Relaxed structures from a DFT study of the aqueous cleavage of the Si-Si bond of Si(SiH3)2(OH)-SiH3 (a cluster model of silicon) by acid hydrolysis with H3O⁺; 3 further explicit waters

They can include metastable forms and fragments. Learned potentials proposed many of the starting structures.

The reactants' complex (19 H, 5 O and 4 Si atoms, charge +1, singlet), relaxed in B3LYP-D4 in a continuum of water:
28
pbc="F F F"
O -0.347 0.284 -1.007
Si -1.293 -0.768 -0.083
Si -0.782 -0.475 2.197
Si -3.575 -0.323 -0.448
Si -0.729 -2.939 -0.779
O -0.302 2.881 -0.279
O 2.46 2.617 -0.368
O 2.236 0.202 -1.158
O 3.112 -1.444 0.62
H 3.988 -1.202 0.961
H -1.669 -1.322 3.037
H 0.632 -0.849 2.474
H -0.97 0.949 2.587
H -3.925 -0.492 -1.884
H -4.397 -1.262 0.36
H -3.904 1.07 -0.042
H 0.721 -3.191 -0.568
H -1.044 -3.134 -2.219
H -1.51 -3.917 0.023
H -0.683 3.027 0.603
H -0.413 1.252 -0.784
H -0.742 3.525 -0.857
H 2.862 3.225 -1.009
H 1.505 2.86 -0.331
H 2.422 1.173 -0.856
H 2.596 -0.434 -0.442
H 2.53 -1.443 1.399
H 1.222 0.131 -1.147

The products' complex (19 H, 5 O and 4 Si atoms, charge +1, singlet), relaxed in B3LYP-D4 in a continuum of water:
28
pbc="F F F"
O 0.243 1.241 0.471
Si -0.799 0.779 -0.752
Si -0.069 -1.334 -1.482
Si -0.889 2.459 -2.402
Si 3.382 0.879 -0.419
O 0.855 -0.383 2.566
O -2.857 -1.624 1.48
O -0.651 -2.375 2.409
O -2.329 0.513 -0.129
H 2.855 -0.432 0.028
H 0.322 -2.191 -0.334
H -1.169 -1.994 -2.232
H 1.098 -1.172 -2.386
H -1.384 3.731 -1.808
H 0.462 2.686 -2.974
H -1.813 2.042 -3.489
H 4.801 0.711 -0.83
H 2.6 1.369 -1.578
H 3.314 1.857 0.692
H -3.279 -2.312 0.942
H 0.671 0.226 1.807
H 1.785 -0.644 2.468
H -2.721 -0.853 0.874
H 0.297 2.174 0.736
H -0.003 -1.54 2.462
H -0.252 -3.011 1.789
H -2.896 1.27 0.094
H -1.573 -2.072 1.997
